Relaxed crystal structures

Cr5Se6S2 (P-3m1), relaxed in r2SCAN:
{"group": "P-3m1", "cell": {"a": 7.212, "c": 5.735}, "sites": [["Cr", "1a", 0, 0, 0], ["Cr", "1b", 0, 0, 0.5], ["Cr", "3e", 0.5, 0, 0], ["Se", "6i", 0.1667, 0.8333, 0.2515], ["S", "2d", "1/3", "2/3", 0.7999]]}

Cr5Se8 (C2/m), relaxed in r2SCAN:
{"group": "C2/m", "cell": {"a": 11.695, "b": 7.244, "c": 8.51, "beta": 132.38}, "sites": [["Cr", "2a", 0, 0, 0], ["Cr", "4h", 0, 0.2702, 0.5], ["Cr", "4i", 0.2693, 0, 0.0095], ["Se", "4i", 0.0225, 0, 0.3226], ["Se", "4i", 0.4549, 0, 0.6672], ["Se", "8j", 0.2127, 0.241, 0.1694]]}

Cr5Se6S2 (C2/m), relaxed in r2SCAN:
{"group": "C2/m", "cell": {"a": 11.666, "b": 7.179, "c": 8.396, "beta": 132.3}, "sites": [["Cr", "2a", 0, 0, 0], ["Cr", "4h", 0, 0.2768, 0.5], ["Cr", "4i", 0.272, 0, 0.0146], ["Se", "4i", 0.0206, 0, 0.322], ["S", "4i", 0.468, 0, 0.6699], ["Se", "8j", 0.2115, 0.2434, 0.1725]]}
